Relaxed structures: Fm-3m KI(110) on R-3m KSmS2(0001)

4 cells of KI(110) on 10 of KSmS2(0001), with [001] along [10-10]; the film is strained by +3.7% and +1.6% in the plane and −2.4% along its normal. The learned potential PET-MAD placed the film on the substrate, for up to three pairs of terminations. DFT then relaxed up to 6 Å on each side of the interface, with the rest of the substrate held and the rest of the film rigid, and the same atoms of each slab alone.

The interface (32 I, 62 K, 60 S and 30 Sm atoms), relaxed in r2SCAN+rVV10:
184
Lattice="0 7.1262 0 -20.5716 0 0 0 0 53.76" pbc="T T F"
K -18.515 3.595 6.649
K -14.4 3.595 6.649
K -10.286 3.595 6.649
K -6.172 3.595 6.649
K -2.057 3.595 6.649
S -16.458 2.396 8.459
S -12.344 2.396 8.459
S -8.229 2.396 8.459
S -4.115 2.396 8.459
S -0.001 2.396 8.459
S -18.515 5.921 8.505
S -14.401 5.921 8.505
S -10.287 5.921 8.505
S -6.172 5.921 8.505
S -2.058 5.921 8.505
Sm -18.516 1.159 9.897
Sm -14.402 1.159 9.897
Sm -10.287 1.159 9.897
Sm -6.173 1.159 9.897
Sm -2.058 1.159 9.897
Sm -16.461 4.771 9.963
Sm -12.347 4.771 9.963
Sm -8.233 4.771 9.963
Sm -4.118 4.771 9.963
Sm -0.004 4.771 9.963
S -16.458 0.022 11.383
S -12.344 0.022 11.383
S -8.23 0.022 11.383
S -4.115 0.022 11.383
S -0.001 0.022 11.383
S -18.516 3.542 11.383
S -14.401 3.542 11.383
S -10.287 3.542 11.383
S -6.173 3.542 11.383
S -2.058 3.542 11.383
K -16.457 2.375 13.501
K -12.343 2.375 13.501
K -8.229 2.375 13.501
K -4.114 2.375 13.501
K 0 2.375 13.501
K -18.515 5.938 13.501
K -14.4 5.938 13.501
K -10.286 5.938 13.501
K -6.171 5.938 13.501
K -2.057 5.938 13.501
S -18.515 1.188 15.626
S -14.4 1.188 15.626
S -10.286 1.188 15.626
S -6.171 1.188 15.626
S -2.057 1.188 15.626
S -16.457 4.751 15.626
S -12.343 4.751 15.626
S -8.229 4.751 15.626
S -4.114 4.751 15.626
S 0 4.751 15.626
Sm -16.457 0 17.144
Sm -12.343 0 17.144
Sm -8.229 0 17.144
Sm -4.114 0 17.144
Sm 0 0 17.144
Sm -18.515 3.563 17.144
Sm -14.4 3.563 17.144
Sm -10.286 3.563 17.144
Sm -6.171 3.563 17.144
Sm -2.057 3.563 17.144
S -16.457 2.375 18.662
S -12.343 2.375 18.662
S -8.229 2.375 18.662
S -4.114 2.375 18.662
S 0 2.375 18.662
S -18.515 5.938 18.662
S -14.4 5.938 18.662
S -10.286 5.938 18.662
S -6.171 5.938 18.662
S -2.057 5.938 18.662
K -18.515 1.188 20.788
K -14.4 1.188 20.788
K -10.286 1.188 20.788
K -6.171 1.188 20.788
K -2.057 1.188 20.788
K -16.457 4.751 20.788
K -12.343 4.751 20.788
K -8.229 4.751 20.788
K -4.114 4.751 20.788
K 0 4.751 20.788
S -14.428 3.564 22.835
S -10.257 3.564 22.837
S -12.342 7.118 22.807
S -18.564 3.57 22.93
S -6.122 3.57 22.934
S -16.505 7.124 22.864
S -8.18 7.124 22.868
S -4.083 0.007 22.973
S -0.032 0.008 22.971
S -2.058 3.573 22.997
Sm -12.342 2.349 24.3
Sm -14.404 5.97 24.344
Sm -10.28 5.969 24.348
Sm -16.448 2.36 24.375
Sm -8.237 2.36 24.38
Sm -18.506 5.952 24.444
Sm -6.18 5.951 24.449
Sm -20.562 2.374 24.488
Sm -4.124 2.374 24.49
Sm -2.057 5.941 24.505
S -14.387 1.178 25.827
S -10.3 1.179 25.83
S -12.344 4.77 25.76
S -16.417 4.76 25.862
S -8.27 4.758 25.87
S -18.498 1.19 25.958
S -6.187 1.19 25.963
S -20.535 4.764 26.048
S -2.055 1.166 26.084
S -4.148 4.764 26.051
K -14.268 3.543 27.591
K -10.429 3.542 27.599
K -18.177 3.535 27.931
K -6.507 3.533 27.944
K -2.05 3.574 28.064
K -20.394 0.03 28.161
K -4.283 0.031 28.159
I -20.206 2.756 30.348
I -4.449 2.755 30.348
K -15.06 6.948 30.328
K -9.556 6.946 30.32
I -9.503 3.345 30.639
I -15.101 3.346 30.656
I -12.307 6.821 32.458
I -2.03 6.538 32.618
I -17.441 6.724 32.68
I -7.187 6.721 32.685
K -2.035 2.992 32.779
K -17.68 3.156 32.785
K -6.953 3.153 32.795
K -12.306 3.253 32.791
I -20.028 3.129 35.122
I -14.885 3.129 35.122
I -9.742 3.129 35.122
I -4.599 3.129 35.122
K -20.028 6.692 35.122
K -14.885 6.692 35.122
K -9.742 6.692 35.122
K -4.599 6.692 35.122
K -17.456 3.129 37.541
K -12.313 3.129 37.541
K -7.17 3.129 37.541
K -2.027 3.129 37.541
I -17.456 6.692 37.541
I -12.313 6.692 37.541
I -7.17 6.692 37.541
I -2.027 6.692 37.541
I -20.028 3.129 39.96
I -14.885 3.129 39.96
I -9.742 3.129 39.96
I -4.599 3.129 39.96
K -20.028 6.692 39.96
K -14.885 6.692 39.96
K -9.742 6.692 39.96
K -4.599 6.692 39.96
K -17.456 3.129 42.379
K -12.313 3.129 42.379
K -7.17 3.129 42.379
K -2.027 3.129 42.379
I -17.456 6.692 42.379
I -12.313 6.692 42.379
I -7.17 6.692 42.379
I -2.027 6.692 42.379
I -20.026 3.131 44.81
I -14.883 3.131 44.81
I -9.74 3.131 44.81
I -4.597 3.131 44.81
K -20.026 6.694 44.854
K -14.883 6.694 44.854
K -9.74 6.694 44.854
K -4.597 6.694 44.854
K -17.452 3.128 47.083
K -12.309 3.128 47.083
K -7.166 3.128 47.083
K -2.023 3.128 47.083
I -17.455 6.696 47.192
I -12.312 6.696 47.192
I -7.169 6.696 47.192
I -2.026 6.696 47.192

The strained slab of Fm-3m KI(110) alone (32 I and 32 K atoms), relaxed in r2SCAN+rVV10:
64
Lattice="0 7.1262 0 -20.5716 0 0 0 0 30.24" pbc="T T F"
I -14.887 3.149 6.675
I -4.6 3.104 6.681
I -20.021 3.175 6.685
I -9.741 3.186 6.679
K -20.018 6.732 6.8
K -14.884 6.694 6.789
K -9.742 6.747 6.796
K -4.598 6.659 6.791
K -17.455 3.146 9.017
K -7.17 3.143 9.01
K -2.026 3.144 9.007
K -12.314 3.164 9.012
I -17.447 6.72 9.077
I -12.319 6.729 9.066
I -7.169 6.706 9.072
I -2.022 6.709 9.07
I -20.028 3.151 11.495
I -14.885 3.151 11.495
I -9.742 3.151 11.495
I -4.599 3.151 11.495
K -20.028 6.715 11.495
K -14.885 6.715 11.495
K -9.742 6.715 11.495
K -4.599 6.715 11.495
K -17.456 3.151 13.914
K -12.313 3.151 13.914
K -7.171 3.151 13.914
K -2.028 3.151 13.914
I -17.456 6.715 13.914
I -12.313 6.715 13.914
I -7.171 6.715 13.914
I -2.028 6.715 13.914
I -20.028 3.151 16.333
I -14.885 3.151 16.333
I -9.742 3.151 16.333
I -4.599 3.151 16.333
K -20.028 6.715 16.333
K -14.885 6.715 16.333
K -9.742 6.715 16.333
K -4.599 6.715 16.333
K -17.456 3.151 18.752
K -12.313 3.151 18.752
K -7.171 3.151 18.752
K -2.028 3.151 18.752
I -17.456 6.715 18.752
I -12.313 6.715 18.752
I -7.171 6.715 18.752
I -2.028 6.715 18.752
I -20.026 3.153 21.184
I -14.883 3.153 21.184
I -9.74 3.153 21.184
I -4.597 3.153 21.184
K -20.026 6.717 21.227
K -14.883 6.717 21.227
K -9.74 6.717 21.227
K -4.597 6.717 21.227
K -17.452 3.15 23.456
K -12.309 3.15 23.456
K -7.166 3.15 23.456
K -2.023 3.15 23.456
I -17.455 6.718 23.566
I -12.312 6.718 23.566
I -7.17 6.718 23.566
I -2.027 6.718 23.566
